Relaxed point defects in BaPbTi2O6 (I4mm)

Each is one defect in a periodic cell, named by the atoms that it adds and removes. Nearby atoms may have rearranged, and its site needn't be the most stable one. Unless it was free, the lattice is the bulk crystal's, which may come from another functional.

Pb in place of one O atom (Ba6O35Pb7Ti12, charge +3, atomic moments summing to 0.7 μB), loosely relaxed in r2SCAN:
60
Lattice="-2.7741 -8.3223 4.2337 -8.3223 2.7741 4.2337 -8.3223 -2.7741 -4.2337" pbc="T T T"
O -9.639 -4.095 -2.434
Ti -8.314 -5.52 -2.112
Ti -11.118 -2.742 -2.141
Pb -7.87 -2.276 -1.678
O -5.536 -2.758 -0.494
O -11.006 -2.754 -0.366
O -8.314 -5.497 -0.305
O -11.066 -8.289 -0.215
Ba -11.051 -5.417 -0.096
Pb -8.225 -8.236 0.034
Ba -5.592 -5.48 0.018
Ba -5.566 -0.064 0
Pb -13.863 -2.793 0.127
Pb -2.766 -2.738 0.232
Pb -8.424 -2.951 0.866
O -12.589 -9.58 1.707
O -9.618 -7.005 1.799
O -12.532 -6.789 1.841
O -15.112 -1.506 1.787
O -12.324 -1.428 1.817
Ti -11.206 -7.977 1.9
O -15.221 -6.996 1.923
O -6.969 -6.961 1.901
O -15.297 -4.166 1.924
O -4.095 -1.456 1.901
O -6.936 -1.436 1.946
O -4.171 -4.139 1.971
O -12.566 -4.049 1.956
O -9.67 -1.468 2.03
Ti -13.542 -0.119 1.953
O -9.775 -4.256 2.1
O -6.955 -4.185 2.091
Ti -2.797 -5.495 2.175
Ti -13.923 -5.447 2.183
Ti -8.309 -0.018 2.238
Ti -8.286 -5.662 2.28
Ti -11.127 -2.851 2.337
Ti -5.508 -2.759 2.293
O -11.054 -8.384 3.686
O -5.603 -8.379 3.893
O -16.632 -8.345 4.011
O -13.917 -5.506 3.988
O -8.292 -0.009 4.01
Ba -13.741 -8.334 4.108
O -8.338 -5.649 4.06
O -11.154 -2.766 4.113
O -5.532 -2.692 4.063
Ba -8.344 -2.791 4.324
Pb -5.644 -5.568 4.367
Pb -11.071 -5.548 4.502
O -15.346 -6.859 5.986
O -12.475 -6.969 6.108
O -9.761 -6.946 6.146
O -6.948 -6.941 6.117
O -12.471 -4.197 6.149
O -9.746 -4.195 6.156
O -9.781 -1.31 6.153
Ti -13.881 -5.549 6.329
Ti -8.287 -5.551 6.418
Ba -11.163 -5.571 8.084

Pb in place of one O atom (Ba6O35Pb7Ti12, charge +5, atomic moments summing to 0.8 μB), loosely relaxed in r2SCAN:
60
Lattice="-2.7741 -8.3223 4.2337 -8.3223 2.7741 4.2337 -8.3223 -2.7741 -4.2337" pbc="T T T"
O -9.61 -4.05 -2.367
Ti -11.18 -2.746 -2.143
Pb -8.046 -2.455 -1.592
O -5.614 -2.722 -0.542
O -11.028 -2.736 -0.373
O -8.295 -5.489 -0.325
O -11.031 -8.318 -0.205
Ba -11.03 -5.424 -0.08
Ba -5.589 -5.466 0.004
Ba -5.587 -0.066 -0.01
Pb -13.879 -2.827 0.123
Pb -2.777 -2.76 0.202
Pb -8.378 -2.911 0.969
O -12.525 -9.626 1.674
O -15.155 -1.399 1.73
O -9.596 -7.041 1.809
Ti -11.209 -8.012 1.86
O -15.215 -6.962 1.933
O -6.929 -6.923 1.911
O -12.498 -6.804 1.89
O -15.247 -4.107 1.896
O -12.532 -4.055 1.942
O -4.104 -1.453 1.908
O -12.322 -1.394 1.876
Ti -13.556 -0.112 1.926
O -4.173 -4.145 1.977
O -9.649 -1.471 2.016
O -6.939 -1.443 1.97
Ti -5.581 -8.327 2.1
O -9.733 -4.23 2.065
O -6.963 -4.155 2.071
Ti -16.672 -2.804 2.109
Ti -13.916 -5.464 2.178
Ti -2.822 -5.525 2.178
Ti -8.296 -5.689 2.268
Ti -11.138 -2.854 2.325
Ti -5.479 -2.766 2.314
Ti -8.31 0.017 2.264
O -11.012 -8.514 3.617
O -5.609 -8.394 3.892
O -16.641 -8.286 4.025
O -13.905 -5.489 3.976
O -8.334 0 4.034
Ba -13.731 -8.331 4.11
O -8.313 -5.642 4.051
O -11.142 -2.779 4.102
O -5.512 -2.701 4.08
Pb -16.506 -5.442 4.219
Pb -5.693 -5.583 4.35
Ba -8.344 -2.8 4.327
Pb -11.081 -5.53 4.508
O -15.386 -6.819 5.983
O -12.469 -6.974 6.105
O -6.92 -6.903 6.12
O -12.453 -4.189 6.149
O -9.779 -1.297 6.149
O -9.736 -6.956 6.179
O -9.738 -4.197 6.156
Ti -8.3 -5.531 6.432
Ba -11.17 -5.567 8.083

Pb in place of one Ti atom (Ba6O36Pb7Ti11, charge -2), loosely relaxed in r2SCAN:
60
Lattice="-2.7741 -8.3223 4.2337 -8.3223 2.7741 4.2337 -8.3223 -2.7741 -4.2337" pbc="T T T"
O -9.783 -4.209 -2.377
Ti -8.327 -5.515 -2.145
Ti -11.152 -2.804 -2.085
O -11.089 -8.318 -0.368
O -8.282 -5.443 -0.349
O -11.08 -2.778 -0.265
O -5.549 -2.761 -0.281
Ba -11.078 -5.548 -0.047
Ba -11.056 -0.02 0.004
Ba -5.591 -0.012 -0.006
Pb -8.269 -8.324 0.208
Pb -13.923 -2.769 0.208
Pb -2.746 -2.755 0.214
Pb -8.331 -2.749 0.323
O -8.345 -0.051 0.275
O -12.753 -9.801 1.704
O -9.431 -9.799 1.673
O -12.735 -6.825 1.691
O -9.437 -6.81 1.661
O -6.937 -4.106 1.845
O -15.298 -6.953 1.91
O -6.879 -6.925 1.889
O -15.257 -4.122 1.875
O -12.526 -4.111 1.903
O -9.655 -4.099 1.885
O -4.142 -4.137 1.863
O -15.181 -1.432 1.851
O -12.453 -1.435 1.88
O -4.169 -1.442 1.855
O -6.952 -1.443 1.987
Ti -2.784 -5.538 2.1
O -9.714 -1.443 2.055
Ti -13.822 -0.041 2.136
Pb -11.087 -8.31 2.21
Ti -5.574 -8.326 2.182
Ti -13.904 -5.507 2.162
Ti -8.27 -5.51 2.158
Ti -11.103 -2.797 2.195
Ti -5.549 -2.763 2.167
Ti -8.336 0.012 2.158
O -16.56 -8.384 3.963
O -5.637 -8.374 3.968
O -13.851 -5.563 3.983
O -8.324 -5.564 3.972
O -11.122 -2.841 4.005
O -5.568 -2.734 3.953
O -8.3 0.005 4.077
Ba -13.881 -2.766 4.195
Ba -8.328 -2.769 4.218
Pb -5.603 -5.54 4.464
Pb -11.111 -5.562 4.593
O -15.194 -6.932 6.085
O -7 -6.947 6.098
O -12.438 -4.215 6.107
O -9.755 -4.212 6.102
O -9.739 -1.362 6.095
O -12.456 -6.879 6.247
O -9.745 -6.884 6.23
Ti -8.31 -5.556 6.41
Ba -11.101 -5.535 8.438

Pb in place of one Ti atom (Ba6O36Pb7Ti11, charge -1, atomic moments summing to 1 μB), loosely relaxed in r2SCAN:
60
Lattice="-2.7741 -8.3223 4.2337 -8.3223 2.7741 4.2337 -8.3223 -2.7741 -4.2337" pbc="T T T"
O -9.764 -4.208 -2.368
Ti -8.329 -5.524 -2.106
Ti -11.142 -2.798 -2.077
O -11.087 -8.318 -0.334
O -8.297 -5.493 -0.317
O -11.084 -2.778 -0.269
O -5.541 -2.771 -0.275
Ba -11.084 -5.535 -0.046
Ba -11.084 -0.015 -0.004
Ba -5.567 -0.013 -0.011
O -8.335 -0.053 0.118
Pb -8.256 -8.324 0.218
Pb -13.91 -2.77 0.221
Pb -2.75 -2.764 0.227
Pb -8.332 -2.751 0.306
O -9.505 -9.767 1.747
O -9.505 -6.858 1.749
O -12.683 -9.773 1.755
O -12.676 -6.864 1.758
O -15.278 -6.956 1.905
O -6.906 -6.938 1.894
O -15.251 -4.125 1.871
O -12.526 -4.114 1.9
O -9.663 -4.112 1.891
O -6.944 -4.12 1.867
O -4.135 -4.138 1.874
O -15.198 -1.433 1.862
O -12.472 -1.427 1.885
O -6.952 -1.44 1.946
O -4.154 -1.436 1.872
O -9.701 -1.439 1.988
Ti -2.782 -5.539 2.119
Ti -8.329 0.013 2.136
Pb -11.093 -8.318 2.169
Ti -5.568 -8.323 2.18
Ti -13.9 -5.505 2.164
Ti -8.282 -5.513 2.172
Ti -11.098 -2.79 2.188
Ti -5.55 -2.766 2.172
Ti -13.833 -0.038 2.156
O -16.599 -8.361 3.969
O -5.602 -8.364 3.97
O -13.871 -5.551 3.974
O -8.309 -5.553 3.976
O -11.114 -2.813 3.993
O -5.56 -2.754 3.96
O -8.306 0.008 4.002
Ba -13.878 -2.767 4.209
Ba -8.327 -2.76 4.214
Pb -5.616 -5.535 4.462
Pb -11.105 -5.537 4.567
O -15.224 -6.923 6.095
O -6.972 -6.935 6.107
O -12.44 -4.21 6.111
O -9.751 -4.207 6.104
O -9.738 -1.363 6.098
O -12.455 -6.89 6.187
O -9.741 -6.891 6.178
Ti -8.314 -5.544 6.412
Ba -11.099 -5.553 8.417

One Ba vacancy (Ba12O78Pb13Ti26, charge -2), relaxed in r2SCAN:
129
Lattice="11.0963 5.5482 0 8.3223 -8.3223 -4.2337 -2.7741 -2.7741 -12.7012" pbc="T T T"
O 6.992 -9.65 -14.979
O 4.122 -6.95 -15.045
O 6.961 -6.95 -15.047
O 9.675 -6.96 -15.035
O 12.505 -6.972 -15.043
O 9.667 -4.118 -15.036
O 12.497 -4.126 -15.038
O 15.191 -4.101 -14.976
Ti 5.539 -8.378 -14.795
Ti 8.311 -5.557 -14.765
Ti 13.924 -5.549 -14.788
Ti 11.098 -2.768 -14.748
O 5.544 -8.319 -12.985
O 2.786 -5.553 -12.955
O 13.864 -5.551 -12.976
O 8.315 -5.549 -12.969
O 5.545 -2.781 -12.955
O 11.099 -2.787 -12.954
O 0.016 -2.78 -12.885
O 8.326 -0.018 -12.884
Ba 8.318 -8.329 -12.741
Ba 2.776 -2.777 -12.701
Ba 8.325 -2.776 -12.708
Ba 13.87 -2.778 -12.724
Pb 5.541 -5.567 -12.438
Pb 11.118 -5.546 -12.446
Pb 5.598 0.051 -12.409
Pb 11.042 0.051 -12.42
O 6.904 -9.743 -10.833
O 4.196 -6.912 -10.82
O 6.909 -6.914 -10.827
O 9.741 -6.915 -10.826
O 12.458 -6.909 -10.815
O 1.374 -4.201 -10.805
O 4.201 -4.202 -10.803
O 6.91 -4.2 -10.81
O 9.748 -4.203 -10.811
O 12.456 -4.201 -10.81
O 15.288 -4.199 -10.816
O 1.365 -1.358 -10.811
O 4.195 -1.369 -10.794
O 6.906 -1.374 -10.805
O 9.746 -1.374 -10.804
O 12.462 -1.37 -10.795
O 6.877 1.324 -10.737
O 9.775 1.319 -10.742
Ti -0.059 -2.771 -10.56
Ti 5.55 -8.326 -10.541
Ti 8.328 -5.555 -10.54
Ti 2.764 -5.547 -10.528
Ti 13.871 -5.547 -10.527
Ti 5.56 -2.771 -10.521
Ti 11.092 -2.762 -10.522
Ti 2.775 -0.004 -10.535
Ti 8.322 0.052 -10.547
O 8.326 -5.562 -8.752
O 16.651 -2.777 -8.755
O 2.786 -5.558 -8.728
O 13.871 -5.548 -8.73
O 0.006 -2.779 -8.749
O 5.563 -2.789 -8.723
O 11.089 -2.787 -8.724
O 2.776 -0.004 -8.734
O 8.324 -0.005 -8.738
Ba 5.558 -5.562 -8.474
Ba 11.094 -5.556 -8.467
Ba 5.555 -0.004 -8.492
Ba 11.095 -0.006 -8.49
Pb 2.762 -2.781 -8.21
Pb 8.322 -2.807 -8.17
Pb 13.911 -2.776 -8.155
Pb 8.319 2.773 -8.225
Pb 8.318 -8.317 -8.127
O 6.947 -6.947 -6.569
O 9.698 -6.944 -6.569
O 4.132 -4.137 -6.567
O 12.517 -4.131 -6.558
O 1.416 -1.422 -6.596
O 4.131 -1.426 -6.582
O 6.967 -1.423 -6.568
O 9.679 -1.421 -6.573
O 12.52 -1.423 -6.567
O 6.965 1.415 -6.579
O 9.677 1.413 -6.587
O 12.517 1.413 -6.583
O 6.968 -4.146 -6.533
O 9.674 -4.144 -6.536
O 15.239 -4.124 -6.532
O 15.241 -1.422 -6.532
Ti 13.872 -5.546 -6.26
Ti 5.549 -2.786 -6.28
Ti 11.087 -2.781 -6.278
Ti 2.772 -0.005 -6.311
Ti 8.321 0.005 -6.294
Ti 13.878 -0.008 -6.278
Ti 11.092 2.775 -6.313
Ti 8.322 -5.612 -6.184
Ti 16.71 -2.774 -6.18
O 13.873 -5.549 -4.475
O 5.53 -2.758 -4.489
O 11.094 -2.764 -4.489
O 2.768 -0.002 -4.523
O 8.328 0.014 -4.5
O 13.854 0.013 -4.487
O 11.092 2.782 -4.526
O 8.32 -5.526 -4.416
O 16.625 -2.774 -4.413
Ba 2.76 -2.765 -4.232
Ba 8.313 -2.762 -4.237
Ba 13.863 -2.771 -4.227
Ba 8.327 2.786 -4.238
Pb 11.046 -5.599 -3.952
Pb 5.587 -5.593 -3.943
Pb 5.496 0.002 -3.916
Pb 11.099 0.055 -3.922
O 4.181 -4.183 -2.329
O 1.372 -1.372 -2.336
O 4.172 -1.348 -2.303
O 6.895 -1.344 -2.333
O 9.732 -1.344 -2.336
O 4.181 1.354 -2.299
O 6.904 1.365 -2.329
O 9.739 1.377 -2.305
O 12.442 1.375 -2.305
O 9.719 4.174 -2.334
Ti 5.541 -2.777 -2.047
Ti 2.709 0.002 -1.952
Ti 8.325 0.014 -2.043
Ti 11.095 2.844 -1.95
